Relaxed structures from a DFT study of these cases, among others:
- the reaction 1/2 S2(g) → S(surface) on initially bare NiAl(110), after adsorbing 1.1 S per nm²
- the reaction S(g) → S(surface) on initially bare NiAl(110), after adsorbing 1.1 S per nm²
- the reaction H2S(g) → S(surface) + H2(g) on initially bare NiAl(110), after adsorbing 1.1 S per nm²
- the removal of one surface atom as Ni(g) on initially bare NiAl(110), after adsorbing 1.1 S per nm²
- the removal of one surface atom as Ni(g) on bare NiAl(110)
- the reaction 1/2 S2(g) → S(surface) on initially bare NiAl(110), after adsorbing 4.3 S per nm²
- the reaction S(g) → S(surface) on initially bare NiAl(110), after adsorbing 4.3 S per nm²
- the reaction H2S(g) → S(surface) + H2(g) on initially bare NiAl(110), after adsorbing 4.3 S per nm²

They can include metastable forms and reference structures, such as a clean host or a free molecule. Learned potentials proposed many of the starting structures, and made any amorphous part.

A coverage's candidates (Al32Ni32S), relaxed in r2SCAN+rVV10 with the first 32 atoms held:
65
Lattice="11.4299 0 0 -5.7149 8.0822 0 0 0 26" pbc="T T F"
Al 1.429 0 2
Al 4.286 0 2
Al 7.144 0 2
Al 10.001 0 2
Ni 0 2.021 2
Ni 2.857 2.021 2
Ni 5.715 2.021 2
Ni 8.572 2.021 2
Al -1.429 4.041 2
Al 1.429 4.041 2
Al 4.286 4.041 2
Al 7.144 4.041 2
Ni -2.857 6.062 2
Ni 0 6.062 2
Ni 2.857 6.062 2
Ni 5.715 6.062 2
Ni 0 0 4.021
Ni 2.857 0 4.021
Ni 5.715 0 4.021
Ni 8.572 0 4.021
Al -1.429 2.021 4.021
Al 1.429 2.021 4.021
Al 4.286 2.021 4.021
Al 7.144 2.021 4.021
Ni -2.857 4.041 4.021
Ni 0 4.041 4.021
Ni 2.858 4.041 4.021
Ni 5.715 4.041 4.021
Al -4.286 6.062 4.021
Al -1.429 6.062 4.021
Al 1.429 6.062 4.021
Al 4.286 6.062 4.021
Al 4.312 0 6.018
Al 7.144 0 6.016
Al 9.976 0 6.018
Ni 0.005 2.007 6.043
Ni 2.852 2.007 6.043
Ni 5.731 2.04 6.002
Ni 8.556 2.04 6.002
Al -1.429 4.041 6.034
Al 1.429 4.027 6.021
Al 4.286 4.041 6.034
Al 7.144 4.056 6.021
Ni 0.016 6.043 6.002
Ni 2.842 6.043 6.002
Ni -2.863 6.076 6.043
Ni 5.72 6.076 6.043
Al 1.429 0 6.081
Ni 5.766 0.001 7.929
Ni 8.521 0.001 7.929
Ni 0.02 4.009 7.934
Ni 2.838 4.009 7.934
Ni -2.878 4.075 7.934
Ni 5.735 4.075 7.934
Ni 3.069 0 8.007
Ni 11.218 0 8.007
Al 7.144 2.04 8.143
Al 4.345 2.054 8.121
Al 9.942 2.054 8.121
Al -1.369 6.03 8.121
Al 1.429 6.044 8.143
Al 4.227 6.03 8.121
Al 1.429 2 8.159
Al -4.286 6.083 8.159
S 1.429 0.001 9.535

A coverage's candidates (Al32Ni32S4), relaxed in r2SCAN+rVV10 with the first 32 atoms held:
68
Lattice="11.4299 0 0 -5.7149 8.0822 0 0 0 26" pbc="T T F"
Al 1.429 0 2
Al 4.286 0 2
Al 7.144 0 2
Al 10.001 0 2
Ni 0 2.021 2
Ni 2.857 2.021 2
Ni 5.715 2.021 2
Ni 8.572 2.021 2
Al -1.429 4.041 2
Al 1.429 4.041 2
Al 4.286 4.041 2
Al 7.144 4.041 2
Ni -2.857 6.062 2
Ni 0 6.062 2
Ni 2.857 6.062 2
Ni 5.715 6.062 2
Ni 0 0 4.021
Ni 2.857 0 4.021
Ni 5.715 0 4.021
Ni 8.572 0 4.021
Al -1.429 2.021 4.021
Al 1.429 2.021 4.021
Al 4.286 2.021 4.021
Al 7.144 2.021 4.021
Ni -2.857 4.041 4.021
Ni 0 4.041 4.021
Ni 2.858 4.041 4.021
Ni 5.715 4.041 4.021
Al -4.286 6.062 4.021
Al -1.429 6.062 4.021
Al 1.429 6.062 4.021
Al 4.286 6.062 4.021
Al 1.429 0 6.024
Al 4.286 0 5.99
Al 7.144 0 6.024
Al 10.001 0 5.99
Al -1.429 4.041 6.024
Al 1.429 4.041 5.99
Al 4.286 4.041 6.024
Al 7.144 4.041 5.99
Ni 0 2.021 6.056
Ni 2.858 2.021 6.056
Ni 5.715 2.021 6.056
Ni 8.572 2.021 6.056
Ni -2.858 6.062 6.056
Ni 0 6.062 6.056
Ni 2.857 6.062 6.056
Ni 5.715 6.062 6.056
Ni 2.966 0 7.962
Ni 5.608 -0.001 7.962
Ni 8.679 -0.001 7.962
Ni 11.321 0 7.962
Ni 0.108 4.042 7.962
Ni 2.75 4.042 7.962
Ni 5.823 4.043 7.962
Ni 8.465 4.042 7.962
Al 1.429 1.979 8.13
Al 7.144 1.98 8.131
Al -1.429 2.062 8.131
Al 4.287 2.062 8.131
Al -1.428 6.019 8.131
Al 4.286 6.019 8.131
Al -4.286 6.104 8.131
Al 1.429 6.104 8.132
S 1.429 0.003 9.597
S 7.144 0.005 9.598
S -1.429 4.037 9.598
S 4.286 4.036 9.598

A coverage's candidates (Al32Ni32S8), relaxed in r2SCAN+rVV10 with the first 32 atoms held:
72
Lattice="11.4299 0 0 -5.7149 8.0822 0 0 0 26" pbc="T T F"
Al 1.429 0 2
Al 4.286 0 2
Al 7.144 0 2
Al 10.001 0 2
Ni 0 2.021 2
Ni 2.857 2.021 2
Ni 5.715 2.021 2
Ni 8.572 2.021 2
Al -1.429 4.041 2
Al 1.429 4.041 2
Al 4.286 4.041 2
Al 7.144 4.041 2
Ni -2.857 6.062 2
Ni 0 6.062 2
Ni 2.857 6.062 2
Ni 5.715 6.062 2
Ni 0 0 4.021
Ni 2.857 0 4.021
Ni 5.715 0 4.021
Ni 8.572 0 4.021
Al -1.429 2.021 4.021
Al 1.429 2.021 4.021
Al 4.286 2.021 4.021
Al 7.144 2.021 4.021
Ni -2.857 4.041 4.021
Ni 0 4.041 4.021
Ni 2.858 4.041 4.021
Ni 5.715 4.041 4.021
Al -4.286 6.062 4.021
Al -1.429 6.062 4.021
Al 1.429 6.062 4.021
Al 4.286 6.062 4.021
Ni 2.929 6.088 5.93
Al 1.394 0.06 5.98
Ni 2.91 2.01 6.038
Al 1.418 3.97 5.957
Al 7.122 4.052 5.987
Al -1.448 4.167 6.043
Ni -2.976 6.099 5.963
Al -1.405 7.983 6.011
Al 7.221 0.035 6.056
Al 10.012 0.014 6.055
Ni -0.088 2.031 6.143
Ni 5.683 2.029 6.073
Ni 8.614 2.051 6.087
Al 4.266 4.07 6.066
Ni 5.701 6.106 6.131
Ni 0.317 6.059 6.293
Ni 2.834 0.162 7.873
Ni 8.498 3.843 7.948
Ni -1.573 6.074 7.924
Ni -0.032 8.075 7.911
Ni -0.191 3.949 8.038
Ni 5.813 4.132 7.967
Ni 2.206 4.692 8.008
Al 4.173 6.137 8.047
Al 7.094 1.952 8.075
Al 4.333 2.123 8.139
Al 1.463 2.236 8.1
Al -4.074 6.11 8.125
Ni -5.503 8.058 8.071
Al 9.913 1.843 8.296
S 0.565 6.016 8.515
S 3.904 4.128 9.306
S 4.072 7.905 9.428
S 1.758 0.678 9.769
S 7.245 4.514 9.788
S 5.729 1.207 9.899
Al -1.691 7.677 9.859
Al -1.875 4.857 10.03
S -0.651 3.001 10.135
S -1.617 6.376 11.6

A coverage's candidates (Al32Ni32S12), relaxed in r2SCAN+rVV10 with the first 32 atoms held:
76
Lattice="11.4299 0 0 -5.7149 8.0822 0 0 0 26" pbc="T T F"
Al 1.429 0 2
Al 4.286 0 2
Al 7.144 0 2
Al 10.001 0 2
Ni 0 2.021 2
Ni 2.857 2.021 2
Ni 5.715 2.021 2
Ni 8.572 2.021 2
Al -1.429 4.041 2
Al 1.429 4.041 2
Al 4.286 4.041 2
Al 7.144 4.041 2
Ni -2.857 6.062 2
Ni 0 6.062 2
Ni 2.857 6.062 2
Ni 5.715 6.062 2
Ni 0 0 4.021
Ni 2.857 0 4.021
Ni 5.715 0 4.021
Ni 8.572 0 4.021
Al -1.429 2.021 4.021
Al 1.429 2.021 4.021
Al 4.286 2.021 4.021
Al 7.144 2.021 4.021
Ni -2.857 4.041 4.021
Ni 0 4.041 4.021
Ni 2.858 4.041 4.021
Ni 5.715 4.041 4.021
Al -4.286 6.062 4.021
Al -1.429 6.062 4.021
Al 1.429 6.062 4.021
Al 4.286 6.062 4.021
Ni 5.741 2.007 5.949
Ni 2.846 6.003 5.875
Ni 0.051 1.996 5.984
Ni 8.499 2.095 6.017
Al 1.462 3.997 5.995
Al 4.301 4.067 5.993
Al 7.061 4.119 5.992
Ni -0.033 6.006 5.984
Al -1.367 8.015 6.045
Al 9.944 0.068 6.079
Ni 2.993 1.932 6.129
Al -1.408 3.948 6.129
Ni -2.811 6.008 6.092
Ni 5.636 6.123 6.058
Al 1.444 7.996 6.141
Al -4.286 8.08 6.055
S 7.081 1.831 7.744
Ni 2.888 0.082 7.977
Ni 5.533 3.533 8.002
Ni 8.225 3.87 8.001
Ni 0.272 4.252 7.997
Ni 2.968 4.326 7.954
Al -4.238 6.132 8.037
Ni 3.162 6.942 8
Ni 5.675 7.909 8.001
Ni -1.122 2.129 8.096
Al -1.44 5.918 8.072
S 3.684 2.247 8.246
Al 1.284 2.002 8.412
S 1.547 5.78 9.022
Al 4.758 5.74 9.227
S 9.747 0.377 9.271
S -1.407 3.768 9.456
S 6.701 4.589 9.681
S -1.897 7.205 9.866
Al 0.158 6.924 10.706
S 1.714 2.459 10.806
Al 2.118 4.682 10.993
Al -0.397 3.078 11.425
Al 9.062 0.125 11.452
S 6.902 0.566 11.504
S 3.987 5.876 11.493
S 0.264 5.183 12.24
S 10.101 1.6 12.737

A coverage's candidates (Al32Ni32S16, net moment 1.8 μB), relaxed in r2SCAN+rVV10 with the first 32 atoms held:
80
Lattice="11.4299 0 0 -5.7149 8.0822 0 0 0 26" pbc="T T F"
Al 1.429 0 2
Al 4.286 0 2
Al 7.144 0 2
Al 10.001 0 2
Ni 0 2.021 2
Ni 2.857 2.021 2
Ni 5.715 2.021 2
Ni 8.572 2.021 2
Al -1.429 4.041 2
Al 1.429 4.041 2
Al 4.286 4.041 2
Al 7.144 4.041 2
Ni -2.857 6.062 2
Ni 0 6.062 2
Ni 2.857 6.062 2
Ni 5.715 6.062 2
Ni 0 0 4.021
Ni 2.857 0 4.021
Ni 5.715 0 4.021
Ni 8.572 0 4.021
Al -1.429 2.021 4.021
Al 1.429 2.021 4.021
Al 4.286 2.021 4.021
Al 7.144 2.021 4.021
Ni -2.857 4.041 4.021
Ni 0 4.041 4.021
Ni 2.858 4.041 4.021
Ni 5.715 4.041 4.021
Al -4.286 6.062 4.021
Al -1.429 6.062 4.021
Al 1.429 6.062 4.021
Al 4.286 6.062 4.021
Ni 2.829 1.998 5.905
Ni 0.076 2.053 5.89
Ni 8.586 2.082 5.948
Ni 5.694 2.03 5.968
Al 1.433 3.97 5.982
Al 7.111 4.031 5.986
Ni -2.92 6.083 6.008
Ni 2.871 6.113 5.975
Ni 5.732 6.146 5.958
Al 7.187 0.065 6.08
Al -1.451 4.065 6.129
Al 4.297 4.089 6.062
Ni 0.046 6.122 6.052
Al -1.464 8.003 6.131
Al -4.31 8.066 6.146
Al 9.974 0.043 6.17
S 4.109 1.984 7.663
S 1.628 5.404 7.688
S 0.906 1.654 7.927
Ni 5.804 0.574 7.979
Ni -1.109 2.384 7.952
Ni 5.77 3.582 8.014
Ni 4.492 5.667 7.968
Al 7.095 5.838 8.044
Ni 8.44 0.867 8.057
Ni 8.231 3.647 8.068
Ni -1.677 5.659 8.094
Ni 5.479 7.912 8.282
S 6.989 2.086 9.119
S -1.505 3.929 9.404
S -0.645 7.138 9.412
S 3.591 7.575 9.521
Al 2.696 5.423 9.731
S 4.701 4.402 9.808
S -4.359 7.071 10.085
Al -2.287 7.66 10.909
Al 6.06 1.906 11.293
S 1.513 4.613 11.344
Al 5.854 5.59 11.389
Al 0.314 6.409 11.428
S 3.874 1.613 11.612
Al -2.194 3.852 11.597
Al 9.42 0.157 11.806
S 7.016 3.799 12.238
S 7.128 0.148 12.279
S -1.13 2.096 12.363
S -1.698 5.996 12.438
S 4.669 6.582 12.907

A coverage's candidates (Al32Ni32S16, net moment 3.6 μB), relaxed in r2SCAN+rVV10 with the first 32 atoms held:
80
Lattice="11.4299 0 0 -5.7149 8.0822 0 0 0 26" pbc="T T F"
Al 1.429 0 2
Al 4.286 0 2
Al 7.144 0 2
Al 10.001 0 2
Ni 0 2.021 2
Ni 2.857 2.021 2
Ni 5.715 2.021 2
Ni 8.572 2.021 2
Al -1.429 4.041 2
Al 1.429 4.041 2
Al 4.286 4.041 2
Al 7.144 4.041 2
Ni -2.857 6.062 2
Ni 0 6.062 2
Ni 2.857 6.062 2
Ni 5.715 6.062 2
Ni 0 0 4.021
Ni 2.857 0 4.021
Ni 5.715 0 4.021
Ni 8.572 0 4.021
Al -1.429 2.021 4.021
Al 1.429 2.021 4.021
Al 4.286 2.021 4.021
Al 7.144 2.021 4.021
Ni -2.857 4.041 4.021
Ni 0 4.041 4.021
Ni 2.858 4.041 4.021
Ni 5.715 4.041 4.021
Al -4.286 6.062 4.021
Al -1.429 6.062 4.021
Al 1.429 6.062 4.021
Al 4.286 6.062 4.021
Ni 0.056 2.056 5.936
Ni 5.5 2.076 5.936
Ni 0.001 6.101 5.948
Al 10.035 0.006 6.01
Ni 2.813 2.031 5.963
Ni 8.757 2.04 6.044
Al 1.407 4.101 6.049
Al 4.293 4.1 6.039
Ni -2.907 5.971 5.97
Ni 5.779 6.089 5.96
Al -4.229 8.069 5.972
Al 7.193 0.066 6.078
Al 7.103 3.938 6.083
Al -1.386 4.092 6.155
Ni 2.906 6.151 6.16
Al -1.477 7.988 6.175
Ni 0.079 0.044 7.83
S 1.347 1.801 7.764
Ni 7.012 1.947 7.75
S 4.854 1.634 7.976
Ni 8.458 3.977 8.045
S 3.27 4.756 8.01
Ni 1.2 5.549 8.045
Ni -1.544 6.018 8.047
Al -4.082 6.284 8.001
Ni 0.112 7.793 7.993
Ni -0.94 2.452 8.124
Ni 8.829 0.172 8.187
S -0.43 4.4 9.063
S 8.579 2.096 9.223
S 6.702 4.71 9.577
S 1.569 7.164 9.589
S 4.83 7.561 9.646
Al 4.52 5.332 9.845
S -2.385 7.158 9.946
Al -0.351 7.77 10.817
Al -3.663 5.81 11.313
Al 7.841 2.006 11.447
Al -0.496 4.081 11.367
S 5.661 1.728 11.607
S 3.515 4.692 11.664
Al 2.282 6.482 11.704
Al 11.096 0.34 11.752
S 0.685 2.289 11.787
S -2.628 3.972 12.251
S 0.13 6.1 12.392
S 8.916 0.33 12.596
S 6.564 6.856 12.785
